Relaxed point defects in SbRu15Ti16 (Fm-3m)

Each is one defect in a periodic cell, named by the atoms that it adds and removes. Nearby atoms may have rearranged, and its site needn't be the most stable one. Unless it was free, the lattice is the bulk crystal's, which may come from another functional.

Ru in place of one Sb atom (Ru31SbTi32), relaxed in r2SCAN:
64
Lattice="6.1326 -6.1326 -6.1326 6.1326 6.1326 -6.1326 6.1326 6.1326 6.1326" pbc="T T T"
Ru 7.666 1.533 -7.666
Ru 10.723 1.533 -7.657
Ti 6.132 0.016 -6.133
Ti 9.199 0.016 -6.133
Ti 6.132 3.051 -6.133
Ti 9.199 3.051 -6.133
Ti 12.265 3.067 -6.117
Ru 4.605 -4.599 -4.599
Ru 7.666 -1.538 -4.599
Ru 4.599 1.533 -4.599
Ru 7.666 1.533 -4.599
Ru 10.732 1.533 -4.599
Ru 7.666 4.605 -4.599
Ru 10.741 4.591 -4.599
Ru 13.798 4.599 -4.599
Ti 6.132 0.016 -3.066
Ti 9.199 0.016 -3.066
Ti 6.132 3.051 -3.066
Ti 9.199 3.051 -3.066
Ti 12.265 3.067 -3.082
Ti 12.281 6.132 -3.066
Ti 15.316 6.132 -3.066
Ti 6.073 -3.007 -3.007
Ti 6.073 6.073 -3.007
Ti 9.258 6.073 -3.007
Ru 4.599 -1.533 -1.533
Ru 7.666 -1.525 -1.525
Ru 1.533 1.533 -1.528
Ru 4.608 1.533 -1.542
Ru 7.666 1.533 -1.533
Ru 10.723 1.533 -1.542
Ru 4.599 4.599 -1.533
Ru 7.666 4.591 -1.525
Ru 10.732 4.599 -1.533
Ru 13.798 4.608 -1.542
Ru 7.666 7.666 -1.538
Ru 10.741 7.666 -1.525
Ti 3.125 -0.059 -0.059
Ti 3.125 3.125 -0.059
Ti 12.206 3.125 -0.059
Ti 6.148 -0.001 -0.001
Ti 9.183 -0.001 -0.001
Ti 6.148 3.067 -0.001
Ti 9.183 3.067 -0.001
Ti 6.132 6.132 0.016
Ti 9.199 6.132 0.016
Ti 9.199 9.199 0.016
Sb 1.533 1.533 1.533
Ru 4.594 1.533 1.533
Ru 7.666 1.533 1.533
Ru 4.608 4.608 1.533
Ru 7.666 4.599 1.533
Ru 10.723 4.608 1.533
Ru 7.666 7.666 1.533
Ru 10.723 10.723 1.533
Ti 3.125 3.125 3.125
Ti 6.148 3.067 3.067
Ti 9.183 3.067 3.067
Ti 6.132 6.132 3.051
Ti 9.199 6.132 3.051
Ti 9.199 9.199 3.051
Ru 4.599 4.599 4.599
Ru 7.666 4.591 4.591
Ti 6.073 6.073 6.073
